Relaxed crystal structures

Hf2Al3Ge3 (P-4m2), relaxed in r2SCAN:
{"group": "P-4m2", "cell": {"a": 3.839, "c": 9.212}, "sites": [["Hf", "2g", 0, 0.5, 0.2567], ["Al", "1a", 0, 0, 0], ["Al", "1b", 0.5, 0.5, 0], ["Al", "1c", 0.5, 0.5, 0.5], ["Ge", "1d", 0, 0, 0.5], ["Ge", "2g", 0, 0.5, 0.7742]]}

HfTiGe (I4/mmm), relaxed in r2SCAN:
{"group": "I4/mmm", "cell": {"a": 3.802, "c": 14.717}, "sites": [["Hf", "4e", 0, 0, 0.3214], ["Ti", "4c", 0, 0.5, 0], ["Ge", "4e", 0, 0, 0.1323]]}

Hf3TiGe2 (P42/mmc), relaxed in r2SCAN:
{"group": "P4_2/mmc", "cell": {"a": 3.853, "c": 14.976}, "sites": [["Ti", "2a", 0, 0, 0], ["Hf", "2b", 0.5, 0.5, 0], ["Hf", "4i", 0, 0.5, 0.3206], ["Ge", "4i", 0, 0.5, 0.1359]]}

Hf2TiNbGe2 (P42/mmc), relaxed in r2SCAN:
{"group": "P4_2/mmc", "cell": {"a": 3.802, "c": 14.816}, "sites": [["Ti", "2a", 0, 0, 0], ["Nb", "2b", 0.5, 0.5, 0], ["Hf", "4i", 0, 0.5, 0.3218], ["Ge", "4i", 0, 0.5, 0.1342]]}

HfTi3Ge (I4/mmm), relaxed in PBE:
{"group": "I4/mmm", "cell": {"a": 3.887, "c": 23.48}, "sites": [["Ti", "2a", 0, 0, 0], ["Ti", "2b", 0, 0, 0.5], ["Ti", "8g", 0, 0.5, 0.0919], ["Ge", "4e", 0, 0, 0.176], ["Hf", "4e", 0, 0, 0.2944]]}

HfTi3Ge (I4/mmm), relaxed in r2SCAN:
{"group": "I4/mmm", "cell": {"a": 3.835, "c": 24.055}, "sites": [["Ti", "2a", 0, 0, 0], ["Ti", "2b", 0, 0, 0.5], ["Ti", "8g", 0, 0.5, 0.0963], ["Ge", "4e", 0, 0, 0.178], ["Hf", "4e", 0, 0, 0.2929]]}

HfTi2NbGe (I4/mmm), relaxed in r2SCAN:
{"group": "I4/mmm", "cell": {"a": 3.829, "c": 24.309}, "sites": [["Nb", "2a", 0, 0, 0], ["Nb", "2b", 0, 0, 0.5], ["Ti", "8g", 0, 0.5, 0.0986], ["Ge", "4e", 0, 0, 0.1786], ["Hf", "4e", 0, 0, 0.2926]]}

Hf2Ti3Nb3Ge2 (I-4m2), relaxed in r2SCAN:
{"group": "I-4m2", "cell": {"a": 3.818, "c": 24.378}, "sites": [["Nb", "2a", 0, 0, 0], ["Ti", "2b", 0, 0, 0.5], ["Ti", "4f", 0, 0.5, 0.0989], ["Nb", "4f", 0, 0.5, 0.9041], ["Ge", "4e", 0, 0, 0.1789], ["Hf", "4e", 0, 0, 0.2924]]}

HfTiNb2Ge (I-4m2), relaxed in r2SCAN:
{"group": "I-4m2", "cell": {"a": 3.826, "c": 24.537}, "sites": [["Nb", "2a", 0, 0, 0], ["Nb", "2b", 0, 0, 0.5], ["Ti", "4f", 0, 0.5, 0.0999], ["Nb", "4f", 0, 0.5, 0.9018], ["Ge", "4e", 0, 0, 0.1795], ["Hf", "4e", 0, 0, 0.2925]]}

LuHfTi2Ge2 (P4/nmm), relaxed in r2SCAN:
{"group": "P4/nmm", "origin": 2, "cell": {"a": 3.899, "c": 14.887}, "sites": [["Ti", "4f", 0.75, 0.25, 0.244], ["Hf", "2c", 0.25, 0.25, 0.0706], ["Ge", "2c", 0.25, 0.25, 0.8853], ["Ge", "2c", 0.25, 0.25, 0.6274], ["Lu", "2c", 0.25, 0.25, 0.4245]]}

HfNb3Ge (I4/mmm), relaxed in r2SCAN:
{"group": "I4/mmm", "cell": {"a": 3.843, "c": 24.821}, "sites": [["Hf", "4e", 0, 0, 0.2075], ["Nb", "2a", 0, 0, 0], ["Nb", "2b", 0, 0, 0.5], ["Nb", "8g", 0, 0.5, 0.1005], ["Ge", "4e", 0, 0, 0.3189]]}

HfZrNb2Ge (I4/mmm), relaxed in r2SCAN:
{"group": "I4/mmm", "cell": {"a": 3.914, "c": 24.979}, "sites": [["Hf", "4e", 0, 0, 0.2928], ["Zr", "2a", 0, 0, 0], ["Zr", "2b", 0, 0, 0.5], ["Nb", "8g", 0, 0.5, 0.1032], ["Ge", "4e", 0, 0, 0.1828]]}
